Relaxed structures from a DFT study of a C dangling bond (backed by three Si) near the interface of SiO2 on the polar faces of 4H-SiC (model 4)

They can include metastable forms and reference structures, such as a clean host or a free molecule. Learned potentials proposed many of the starting structures, and made any amorphous part.

A reaction's end (C92H9O62Si118, net moment 1 μB), relaxed in r2SCAN:
281
Lattice="11.0972 0 0 -0.4268 11.089 0 -0.2095 -0.4619 25.8273" pbc="T T T"
C 8.885 4.112 0.641
C 10.218 9.215 0.553
C 1.651 0.392 0.712
C 9.74 1.119 0.721
C 6.709 1.908 0.698
C 0.762 3.327 0.71
C 7.18 9.959 0.686
C 4.184 10.661 0.746
C 3.771 2.571 0.834
C 5.923 4.708 0.811
C 2.95 5.529 0.779
C -0.037 6.279 0.77
C 8.053 7.027 0.786
C 5.076 7.731 0.829
C 2.189 8.553 0.769
Si 6.318 0.144 1.263
Si 0.353 1.605 1.346
Si 8.451 2.365 1.3
Si 10.594 4.567 1.341
Si 1.685 6.783 1.31
Si 9.775 7.519 1.308
Si 0.81 9.744 1.309
Si 8.924 10.456 1.261
Si 3.353 0.838 1.38
Si 2.48 3.813 1.357
Si 7.631 5.298 1.368
Si 4.648 6.001 1.365
Si 6.777 8.232 1.383
Si 5.447 3.052 1.523
Si 3.847 8.966 1.519
C 6.355 0.123 3.201
C 0.368 1.596 3.235
C 8.475 2.346 3.214
C 10.605 4.554 3.236
C 1.668 6.787 3.224
C 9.769 7.523 3.218
C 0.801 9.722 3.215
C 8.917 10.459 3.185
C 3.36 0.843 3.269
C 2.494 3.81 3.257
C 7.629 5.291 3.261
C 4.66 6.014 3.267
C 6.782 8.253 3.267
C 5.481 3.057 3.355
C 3.816 8.983 3.352
Si 9.755 1.101 3.842
Si -0.049 6.289 3.848
Si 1.647 0.359 3.868
Si 6.785 1.829 3.889
Si 3.763 2.571 3.914
Si 0.786 3.322 3.87
Si 8.908 4.059 3.874
Si 5.93 4.796 3.913
Si 2.937 5.539 3.868
Si 8.068 7.021 3.873
Si 5.091 7.739 3.917
Si 2.081 8.495 3.885
Si 10.19 9.236 3.85
Si 7.208 9.982 3.85
Si 4.234 10.723 3.899
C 9.757 1.101 5.744
C -0.053 6.281 5.743
C 10.188 9.241 5.745
C 1.65 0.363 5.757
C 6.785 1.835 5.778
C 3.78 2.575 5.787
C 0.79 3.319 5.756
C 8.91 4.054 5.763
C 5.931 4.797 5.787
C 2.935 5.54 5.755
C 8.061 7.017 5.763
C 5.08 7.751 5.79
C 2.077 8.5 5.767
C 7.206 9.982 5.75
C 4.228 10.722 5.78
Si 8.06 0.607 6.407
Si 5.075 1.349 6.416
Si 2.07 2.092 6.397
Si 10.186 2.822 6.398
Si 7.21 3.561 6.412
Si 4.215 4.306 6.394
Si 1.224 5.045 6.378
Si 9.339 5.781 6.387
Si 6.354 6.521 6.412
Si 3.363 7.264 6.395
Si 0.368 8.007 6.388
Si 8.482 8.747 6.386
Si 5.505 9.485 6.409
Si 2.512 10.227 6.395
Si 10.611 10.965 6.385
C -0.056 -0.117 8.28
C 8.058 0.609 8.306
C 5.077 1.346 8.311
C 2.075 2.102 8.284
C 10.187 2.821 8.304
C 7.212 3.563 8.31
C 4.22 4.301 8.274
C 1.226 5.045 8.264
C 9.334 5.78 8.281
C 6.341 6.522 8.297
C 3.362 7.263 8.283
C 0.368 8.008 8.283
C 8.478 8.747 8.282
C 5.503 9.486 8.31
C 2.514 10.229 8.287
Si 1.659 0.38 8.898
Si 9.758 1.095 8.943
Si 6.783 1.841 8.946
Si 3.79 2.581 8.902
Si 0.795 3.333 8.92
Si 8.92 4.059 8.938
Si 5.92 4.791 8.916
Si 2.938 5.527 8.886
Si -0.053 6.27 8.891
Si 8.047 7.015 8.897
Si 5.064 7.761 8.924
Si 2.085 8.499 8.899
Si 10.184 9.251 8.9
Si 7.212 9.978 8.941
Si 4.218 10.71 8.943
C 1.665 0.393 10.769
C 6.783 1.844 10.844
C 3.794 2.576 10.773
C 0.795 3.341 10.818
C 8.925 4.065 10.845
C 5.913 4.786 10.799
C 2.941 5.514 10.753
C -0.049 6.27 10.765
C 8.041 7.014 10.767
C 5.06 7.764 10.82
C 2.085 8.496 10.777
C 10.189 9.257 10.78
C 7.213 9.981 10.845
C 9.751 1.093 10.851
C 4.216 10.705 10.851
Si 9.764 7.513 11.338
Si 3.37 0.881 11.44
Si 0.371 1.608 11.42
Si 5.473 3.06 11.45
Si 2.526 3.788 11.42
Si 7.615 5.288 11.423
Si 4.628 6.027 11.402
Si 1.67 6.75 11.361
Si 6.779 8.252 11.438
Si 0.814 9.756 11.367
Si 6.356 0.12 11.487
Si 8.488 2.346 11.496
Si 10.63 4.584 11.5
Si 3.764 8.976 11.488
Si 8.918 10.447 11.523
C 1.704 6.699 13.203
C 9.758 7.511 13.157
C 0.854 9.804 13.211
C 0.356 1.614 13.278
C 2.639 3.67 13.323
C 7.576 5.276 13.307
C 4.608 6.03 13.273
C 6.785 8.245 13.33
C 6.354 0.123 13.387
C 3.406 1.032 13.359
C 8.47 2.359 13.42
C 5.319 3.014 13.368
C 10.657 4.608 13.509
C 3.744 8.978 13.466
C 8.926 10.417 13.554
C 3.783 2.578 13.791
Si 8.106 7.016 13.832
Si 1.674 0.423 13.879
Si 5.82 4.775 13.903
Si 2.939 5.464 13.88
Si 0.01 6.48 13.947
Si 5.095 7.708 13.94
Si 1.91 8.428 13.94
Si 9.785 1.111 14.012
Si 6.737 1.862 14.015
Si 0.867 3.288 13.972
Si 8.87 4.113 14.031
Si 10.356 9.107 13.951
Si 4.194 10.759 13.98
Si 7.142 9.939 14.07
H 3.766 2.593 14.884
C 0.389 8.016 15.164
O 8.431 6.978 15.446
O 1.5 0.45 15.528
O 5.65 4.892 15.534
O 2.812 5.439 15.512
O 10.058 1.219 15.647
O 6.926 1.922 15.646
O 0.892 3.026 15.618
O 5.367 7.497 15.557
O 4.249 10.685 15.624
O 8.606 4.346 15.656
O 6.763 9.86 15.697
Si 0.474 1.545 16.186
H 0.392 8.074 16.245
Si 8.449 5.741 16.501
Si 5.601 6.199 16.517
Si 5.448 10.214 16.618
Si 2.882 5.5 17.122
Si 6.708 1.852 17.243
O 7.036 6.013 17.307
O 9.774 5.74 17.414
O 1.431 6.116 17.531
O 4.295 6.259 17.482
O 6.254 0.354 17.586
O 5.483 2.849 17.566
O 0.573 1.467 17.774
O 4.862 9.193 17.755
O 3.163 4.107 17.9
O 7.992 2.051 18.226
Si -0.033 6.22 18.24
Si 4.44 3.428 18.648
O -0.371 7.773 18.582
O 10.482 10.393 19.142
Si 0.227 0.885 19.236
Si 4.576 9.63 19.304
O 3.922 -0.262 19.455
O 3.727 2.288 19.498
O 0.05 5.254 19.559
Si -0.029 8.964 19.621
O 5.375 4.309 19.66
O 1.576 9.01 19.745
O 10.105 1.795 19.811
Si 8.483 1.979 19.787
O 5.949 10.013 20.007
O 1.571 0.936 20.14
Si 3.19 0.966 20.201
O 2.273 6.474 20.213
O 4.035 8.368 20.168
O 7.895 3.376 20.409
Si 2.538 8.031 20.603
O 7.957 0.757 20.732
Si 1.101 5.476 20.752
Si 6.409 3.897 20.852
O 8.232 9.247 20.935
O 10.573 8.512 21.098
Si 7.062 10.341 21.086
O 1.809 4.173 21.409
O 5.763 2.626 21.611
O 3.635 1.073 21.767
O 6.51 5.173 21.836
O 8.595 6.732 21.75
Si 9.152 8.254 21.804
O 0.424 6.232 22.015
O 2.184 8.235 22.186
Si 4.542 2.159 22.539
O 6.556 10.077 22.608
Si 7.471 6.095 22.741
Si 2.42 4.387 22.917
O 3.736 3.488 23.002
Si 1.421 7.064 23.024
O 2.622 5.968 23.305
O 6.64 7.378 23.375
O 9.186 8.571 23.408
Si 6.256 8.947 23.737
O 5.181 1.525 23.895
O 8.161 5.114 23.875
H 10.387 5.528 23.88
O 4.65 9.029 23.954
O 2.966 -0.376 24.14
O 1.082 1.468 24.111
O 7.633 2.505 24.054
O 10.087 3.144 24.093
O 1.397 3.987 24.078
O -0.063 10.126 24.084
O 0.373 7.551 24.158
Si 10.373 8.718 24.512
Si 8.635 3.688 24.573
Si 1.484 0.018 24.683
Si 0.468 2.845 24.692
Si 6.253 2.255 24.87
Si 3.477 9.616 24.883
O 7.049 9.464 25.057
O 5.732 3.819 25.222
O 2.485 8.307 25.213
H 9.535 0.667 25.448
H 2.776 5.08 25.516
H -0.259 5.791 25.494
H 7.804 6.566 25.523
H 3.625 2.121 25.568
H 4.808 7.275 25.564

A reaction's end (C92H9O62Si118, net moment 1 μB), relaxed in r2SCAN:
281
Lattice="11.0972 0 0 -0.4268 11.089 0 -0.2095 -0.4619 25.8273" pbc="T T T"
C 10.219 9.225 0.549
C 8.888 4.114 0.626
C 1.655 0.396 0.707
C 9.742 1.123 0.718
C 6.71 1.909 0.696
C 0.765 3.33 0.701
C 7.184 9.961 0.683
C 4.188 10.666 0.742
C 3.773 2.575 0.831
C 5.927 4.709 0.805
C 2.958 5.53 0.772
C 8.055 7.029 0.776
C 5.082 7.733 0.829
C 2.198 8.557 0.766
C -0.029 6.293 0.923
Si 6.322 0.147 1.26
Si 0.356 1.608 1.341
Si 8.453 2.368 1.294
Si 10.593 4.558 1.333
Si 1.707 6.792 1.304
Si 9.768 7.538 1.304
Si 0.814 9.746 1.303
Si 8.926 10.462 1.259
Si 3.356 0.841 1.376
Si 2.482 3.817 1.352
Si 7.636 5.3 1.359
Si 4.655 6.003 1.361
Si 6.78 8.235 1.379
Si 5.449 3.054 1.52
Si 3.854 8.971 1.517
C 6.358 0.125 3.199
C 0.371 1.597 3.231
C 8.476 2.348 3.209
C 10.606 4.55 3.239
C 1.679 6.79 3.229
C 9.765 7.531 3.223
C 0.805 9.723 3.21
C 8.919 10.463 3.183
C 3.363 0.845 3.266
C 2.496 3.813 3.253
C 7.633 5.293 3.254
C 4.665 6.016 3.264
C 6.784 8.255 3.264
C 5.483 3.059 3.352
C 3.821 8.987 3.35
Si 9.757 1.105 3.839
Si -0.046 6.291 3.837
Si 10.192 9.243 3.85
Si 7.211 9.984 3.848
Si 1.65 0.361 3.864
Si 6.787 1.831 3.885
Si 3.765 2.573 3.91
Si 0.79 3.322 3.868
Si 8.907 4.059 3.872
Si 5.934 4.798 3.909
Si 2.943 5.539 3.867
Si 8.067 7.024 3.872
Si 5.094 7.742 3.914
Si 2.087 8.5 3.884
Si 4.238 10.726 3.897
C 9.758 1.104 5.741
C -0.051 6.284 5.736
C 10.191 9.244 5.743
C 7.208 9.984 5.748
C 1.652 0.365 5.754
C 6.787 1.837 5.775
C 3.782 2.577 5.784
C 0.793 3.32 5.754
C 8.911 4.056 5.761
C 5.934 4.799 5.784
C 2.938 5.541 5.753
C 8.062 7.019 5.761
C 5.082 7.753 5.787
C 2.079 8.503 5.765
C 4.23 10.724 5.778
Si 8.062 0.609 6.404
Si 5.077 1.351 6.414
Si 2.072 2.094 6.395
Si 10.188 2.824 6.396
Si 7.212 3.563 6.41
Si 4.218 4.307 6.392
Si 1.226 5.048 6.374
Si 9.342 5.783 6.383
Si 6.355 6.523 6.41
Si 3.365 7.266 6.392
Si 0.37 8.008 6.384
Si 8.484 8.749 6.383
Si 5.507 9.487 6.406
Si 2.514 10.229 6.393
Si 10.614 10.967 6.383
C -0.054 -0.115 8.278
C 8.059 0.61 8.303
C 5.079 1.347 8.308
C 2.077 2.103 8.281
C 10.188 2.822 8.301
C 7.213 3.564 8.308
C 4.222 4.303 8.272
C 1.227 5.046 8.261
C 9.335 5.781 8.277
C 6.342 6.523 8.295
C 3.364 7.265 8.28
C 0.369 8.009 8.28
C 8.48 8.748 8.279
C 5.505 9.488 8.307
C 2.515 10.231 8.284
Si 1.66 0.381 8.896
Si 9.759 1.097 8.94
Si 6.784 1.843 8.943
Si 3.791 2.583 8.899
Si 0.797 3.335 8.917
Si 8.922 4.061 8.936
Si 5.921 4.793 8.914
Si 2.938 5.529 8.883
Si -0.052 6.271 8.888
Si 8.049 7.016 8.895
Si 5.066 7.763 8.922
Si 2.086 8.501 8.896
Si 10.185 9.252 8.897
Si 7.213 9.979 8.939
Si 4.219 10.711 8.94
C 1.665 0.394 10.766
C 9.752 1.094 10.848
C 6.784 1.845 10.841
C 3.795 2.577 10.771
C 0.795 3.342 10.815
C 8.925 4.066 10.842
C 5.913 4.786 10.797
C 2.941 5.515 10.75
C -0.048 6.271 10.762
C 8.041 7.014 10.764
C 5.061 7.765 10.817
C 2.086 8.498 10.774
C 10.189 9.257 10.778
C 7.213 9.981 10.843
C 4.217 10.706 10.848
Si 9.765 7.514 11.336
Si 3.37 0.881 11.438
Si 0.371 1.609 11.417
Si 5.474 3.06 11.447
Si 2.527 3.789 11.418
Si 7.615 5.289 11.421
Si 4.628 6.028 11.399
Si 1.67 6.752 11.357
Si 6.779 8.252 11.435
Si 0.815 9.757 11.365
Si 6.357 0.121 11.484
Si 8.489 2.346 11.494
Si 10.63 4.585 11.498
Si 3.765 8.977 11.486
Si 8.919 10.448 11.52
C 1.703 6.7 13.199
C 9.757 7.511 13.155
C 0.855 9.804 13.209
C 0.356 1.614 13.275
C 2.639 3.671 13.32
C 7.575 5.276 13.305
C 4.607 6.031 13.271
C 6.785 8.244 13.328
C 6.355 0.123 13.383
C 3.406 1.032 13.357
C 8.47 2.36 13.417
C 5.319 3.013 13.366
C 10.657 4.608 13.508
C 3.744 8.979 13.464
C 8.926 10.417 13.551
C 3.783 2.578 13.789
Si 8.105 7.015 13.831
Si 1.674 0.423 13.877
Si 5.818 4.775 13.901
Si 2.937 5.465 13.877
Si 0.01 6.48 13.944
Si 5.094 7.708 13.938
Si 1.91 8.428 13.937
Si 10.357 9.107 13.949
Si 9.785 1.111 14.01
Si 6.738 1.861 14.012
Si 0.867 3.288 13.97
Si 8.869 4.113 14.029
Si 4.195 10.76 13.978
Si 7.142 9.938 14.066
H 3.766 2.593 14.882
C 0.39 8.015 15.161
O 8.429 6.975 15.446
O 1.5 0.45 15.526
O 5.641 4.889 15.531
O 2.799 5.445 15.508
O 10.057 1.218 15.644
O 6.928 1.916 15.642
O 0.891 3.025 15.615
O 5.362 7.495 15.555
O 4.253 10.688 15.622
O 8.601 4.345 15.654
O 6.764 9.855 15.692
Si 0.472 1.545 16.184
H 0.393 8.071 16.243
Si 8.442 5.739 16.5
Si 5.59 6.196 16.515
Si 5.451 10.21 16.615
Si 2.871 5.491 17.118
Si 6.708 1.845 17.238
O 7.026 6.01 17.303
O 9.76 5.734 17.422
O 1.417 6.091 17.54
O 4.282 6.255 17.479
O 6.267 0.344 17.586
O 5.473 2.829 17.555
O 4.859 9.19 17.749
O 0.569 1.467 17.772
O 3.16 4.094 17.883
O 7.99 2.057 18.221
Si -0.047 6.216 18.247
Si 4.432 3.414 18.636
O -0.373 7.778 18.562
O 10.47 10.393 19.139
Si 0.222 0.883 19.234
Si 4.575 9.62 19.3
O 3.929 -0.265 19.463
O 3.716 2.283 19.492
O 5.369 4.297 19.642
O 0.015 5.273 19.584
Si -0.034 8.963 19.609
O 1.57 9.019 19.734
O 10.1 1.794 19.811
Si 8.478 1.978 19.783
O 5.95 9.986 20.008
O 1.566 0.926 20.137
O 4.024 8.353 20.15
Si 3.186 0.961 20.201
O 2.235 6.481 20.22
O 7.888 3.373 20.408
Si 2.526 8.035 20.594
O 7.947 0.751 20.717
Si 6.399 3.896 20.841
Si 1.069 5.487 20.775
O 8.242 9.246 20.93
O 10.575 8.492 21.082
Si 7.065 10.332 21.08
O 1.794 4.184 21.413
O 5.755 2.63 21.61
O 8.59 6.726 21.742
O 3.625 1.076 21.767
O 6.491 5.185 21.809
Si 9.155 8.244 21.797
O 0.409 6.228 22.06
O 2.184 8.243 22.178
Si 4.532 2.165 22.537
O 6.566 10.072 22.604
Si 7.462 6.086 22.726
Si 2.415 4.399 22.916
O 3.729 3.496 22.997
Si 1.428 7.08 23.033
O 2.629 5.979 23.305
O 6.643 7.372 23.372
O 9.194 8.56 23.4
Si 6.264 8.942 23.733
O 8.145 5.081 23.838
O 5.169 1.528 23.895
O 4.659 9.032 23.95
O 2.955 -0.398 24.132
O 1.119 1.484 24.107
O 7.628 2.484 24.05
O 10.083 3.106 24.076
O 1.391 3.999 24.075
H 10.362 5.525 24.09
O -0.103 10.171 24.09
O 0.412 7.618 24.165
Si 10.375 8.739 24.507
Si 8.635 3.671 24.553
Si 1.483 0.024 24.678
Si 0.469 2.848 24.679
H 10.527 5.613 24.814
Si 6.248 2.251 24.866
Si 3.485 9.614 24.88
O 7.057 9.459 25.055
O 5.733 3.818 25.218
O 2.518 8.293 25.221
H 9.538 0.67 25.445
H 2.787 5.081 25.509
H 7.806 6.57 25.511
H 3.626 2.125 25.565
H 4.812 7.278 25.564

A reaction's end (C92H9O62Si118, net moment 1 μB), relaxed in r2SCAN:
281
Lattice="11.0972 0 0 -0.4268 11.089 0 -0.2095 -0.4619 25.8273" pbc="T T T"
C 8.885 4.122 0.649
C 10.216 9.217 0.555
C 1.649 0.395 0.712
C 9.741 1.125 0.721
C 6.715 1.918 0.691
C 0.767 3.331 0.716
C 7.179 9.965 0.683
C 4.184 10.666 0.743
C 3.772 2.576 0.832
C 5.923 4.717 0.814
C 2.95 5.535 0.781
C -0.041 6.281 0.762
C 8.049 7.033 0.791
C 5.074 7.737 0.828
C 2.186 8.561 0.766
Si 6.318 0.153 1.258
Si 0.354 1.609 1.347
Si 8.453 2.373 1.301
Si 10.596 4.571 1.343
Si 1.683 6.789 1.307
Si 9.772 7.522 1.309
Si 0.807 9.748 1.311
Si 8.923 10.461 1.259
Si 3.352 0.843 1.378
Si 2.483 3.819 1.36
Si 7.63 5.306 1.376
Si 4.647 6.008 1.365
Si 6.774 8.24 1.383
Si 5.448 3.058 1.52
Si 3.845 8.972 1.516
C 6.354 0.13 3.198
C 0.367 1.601 3.237
C 8.475 2.352 3.215
C 10.606 4.56 3.238
C 1.666 6.792 3.222
C 9.769 7.527 3.219
C 0.799 9.728 3.216
C 8.916 10.464 3.184
C 3.359 0.848 3.268
C 2.494 3.815 3.259
C 7.628 5.297 3.266
C 4.66 6.02 3.267
C 6.78 8.259 3.267
C 5.481 3.062 3.353
C 3.814 8.988 3.35
Si 9.754 1.107 3.843
Si -0.049 6.294 3.85
Si 7.207 9.988 3.849
Si 1.646 0.364 3.869
Si 6.784 1.835 3.888
Si 3.763 2.576 3.914
Si 0.787 3.327 3.872
Si 8.908 4.064 3.876
Si 5.929 4.801 3.914
Si 2.936 5.545 3.868
Si 8.066 7.028 3.875
Si 5.09 7.745 3.917
Si 2.079 8.501 3.885
Si 10.188 9.242 3.851
Si 4.233 10.729 3.897
C 9.755 1.106 5.744
C -0.054 6.287 5.744
C 10.187 9.246 5.745
C 1.649 0.368 5.758
C 6.784 1.84 5.777
C 3.779 2.58 5.787
C 0.789 3.324 5.757
C 8.909 4.059 5.765
C 5.93 4.802 5.788
C 2.934 5.546 5.755
C 8.059 7.023 5.764
C 5.079 7.757 5.79
C 2.075 8.505 5.767
C 7.205 9.988 5.75
C 4.227 10.727 5.779
Si 8.059 0.612 6.407
Si 5.074 1.354 6.416
Si 2.069 2.097 6.398
Si 10.185 2.827 6.399
Si 7.209 3.566 6.413
Si 4.214 4.311 6.395
Si 1.223 5.05 6.379
Si 9.338 5.786 6.389
Si 6.352 6.527 6.413
Si 3.361 7.269 6.396
Si 0.367 8.012 6.389
Si 8.48 8.753 6.387
Si 5.504 9.49 6.409
Si 2.511 10.232 6.395
Si 10.61 10.97 6.386
C -0.057 -0.112 8.281
C 8.056 0.614 8.307
C 5.076 1.35 8.311
C 2.074 2.106 8.284
C 10.186 2.825 8.305
C 7.21 3.567 8.311
C 4.218 4.306 8.275
C 1.224 5.05 8.265
C 9.332 5.784 8.282
C 6.34 6.527 8.297
C 3.36 7.268 8.283
C 0.366 8.013 8.284
C 8.476 8.752 8.283
C 5.502 9.491 8.31
C 2.512 10.233 8.287
Si 1.657 0.384 8.899
Si 9.756 1.1 8.944
Si 6.781 1.846 8.947
Si 3.788 2.586 8.902
Si 0.794 3.338 8.921
Si 8.919 4.064 8.939
Si 5.918 4.796 8.916
Si 2.936 5.532 8.886
Si -0.055 6.275 8.892
Si 8.045 7.02 8.899
Si 5.063 7.766 8.925
Si 2.083 8.504 8.9
Si 10.182 9.256 8.901
Si 7.21 9.983 8.942
Si 4.216 10.714 8.943
C 1.662 0.397 10.769
C 6.781 1.848 10.845
C 3.792 2.58 10.773
C 0.793 3.345 10.819
C 8.923 4.069 10.846
C 5.911 4.79 10.8
C 2.939 5.519 10.754
C -0.051 6.274 10.766
C 8.038 7.018 10.768
C 5.058 7.769 10.82
C 2.083 8.5 10.778
C 10.186 9.261 10.781
C 7.21 9.985 10.847
C 9.749 1.097 10.852
C 4.214 10.709 10.851
Si 9.762 7.517 11.339
Si 3.367 0.885 11.44
Si 0.368 1.612 11.421
Si 5.471 3.064 11.45
Si 2.524 3.792 11.421
Si 7.613 5.293 11.424
Si 4.627 6.031 11.403
Si 1.667 6.754 11.362
Si 6.777 8.257 11.44
Si 0.812 9.76 11.368
Si 6.353 0.124 11.488
Si 8.485 2.349 11.498
Si 10.628 4.588 11.501
Si 3.762 8.98 11.489
Si 8.915 10.451 11.525
C 1.702 6.702 13.205
C 9.755 7.515 13.158
C 0.852 9.808 13.212
C 0.353 1.617 13.279
C 2.636 3.674 13.323
C 7.574 5.28 13.307
C 4.606 6.034 13.274
C 6.783 8.249 13.333
C 6.35 0.126 13.389
C 3.403 1.035 13.359
C 8.466 2.362 13.422
C 5.316 3.018 13.368
C 10.655 4.612 13.51
C 3.741 8.98 13.466
C 8.922 10.421 13.558
C 3.78 2.582 13.791
Si 8.103 7.02 13.833
Si 1.671 0.427 13.88
Si 5.819 4.779 13.904
Si 2.938 5.467 13.882
Si 0.007 6.483 13.948
Si 5.092 7.711 13.942
Si 1.907 8.431 13.941
Si 9.782 1.115 14.015
Si 6.732 1.865 14.015
Si 0.865 3.291 13.973
Si 8.867 4.116 14.032
Si 10.354 9.111 13.953
Si 4.189 10.762 13.981
Si 7.137 9.944 14.076
H 3.763 2.596 14.884
C 0.387 8.019 15.165
O 8.429 6.981 15.447
O 1.498 0.453 15.528
O 5.651 4.895 15.534
O 2.815 5.439 15.514
O 10.056 1.223 15.648
O 6.913 1.924 15.646
O 0.891 3.029 15.618
O 5.365 7.5 15.559
O 4.237 10.683 15.625
O 8.604 4.349 15.657
O 6.751 9.867 15.703
Si 0.472 1.549 16.187
H 0.39 8.076 16.246
Si 8.45 5.744 16.502
Si 5.602 6.201 16.518
Si 5.433 10.216 16.625
Si 2.886 5.5 17.124
Si 6.706 1.853 17.243
O 7.036 6.016 17.308
O 9.776 5.743 17.412
O 1.435 6.114 17.531
O 4.297 6.261 17.485
O 6.229 0.363 17.589
O 5.507 2.873 17.588
O 0.575 1.47 17.775
O 4.847 9.193 17.761
O 3.17 4.109 17.905
O 8.008 2.029 18.206
Si -0.029 6.219 18.239
O -0.362 7.773 18.577
Si 4.446 3.439 18.662
O 10.489 10.39 19.14
Si 0.232 0.882 19.235
Si 4.573 9.618 19.317
O 3.933 -0.263 19.479
O 3.737 2.286 19.495
O 0.049 5.249 19.555
Si -0.022 8.962 19.619
O 5.363 4.327 19.686
O 10.102 1.782 19.81
Si 8.482 1.973 19.771
O 1.58 9.017 19.751
O 5.962 9.98 20
O 1.576 0.939 20.14
Si 3.196 0.971 20.208
O 2.246 6.477 20.231
O 4.024 8.364 20.192
O 7.892 3.38 20.369
Si 2.522 8.029 20.622
O 7.935 0.766 20.721
Si 1.084 5.46 20.764
Si 6.418 3.897 20.855
O 8.262 9.285 20.939
O 10.583 8.497 21.093
Si 7.063 10.345 21.081
O 1.831 4.168 21.405
O 5.787 2.607 21.594
H 10.089 3.882 21.66
O 8.579 6.755 21.725
O 3.635 1.088 21.775
Si 9.158 8.266 21.801
O 6.543 5.145 21.873
O 0.402 6.189 22.041
O 2.145 8.226 22.203
Si 4.564 2.166 22.532
O 6.551 10.074 22.601
Si 7.494 6.107 22.748
Si 2.447 4.385 22.909
O 3.782 3.514 22.979
Si 1.397 7.038 23.035
O 2.622 5.966 23.307
O 6.641 7.38 23.377
O 9.189 8.57 23.407
Si 6.252 8.948 23.734
O 5.206 1.541 23.891
O 8.243 5.175 23.889
O 7.652 2.551 24.049
O 4.644 9.032 23.952
O 2.973 -0.346 24.145
O 1.02 1.447 24.113
O 10.118 3.236 24.113
O 1.454 3.953 24.084
O -0.023 10.076 24.078
O 0.336 7.482 24.178
Si 10.376 8.692 24.517
Si 8.651 3.731 24.584
Si 1.479 0.012 24.683
Si 0.48 2.852 24.699
Si 6.273 2.278 24.865
Si 3.472 9.627 24.879
O 7.044 9.469 25.054
O 5.746 3.84 25.222
O 2.46 8.329 25.204
H 9.538 0.675 25.448
H 2.777 5.082 25.518
H -0.253 5.802 25.494
H 7.799 6.57 25.527
H 3.627 2.128 25.566
H 4.805 7.281 25.562
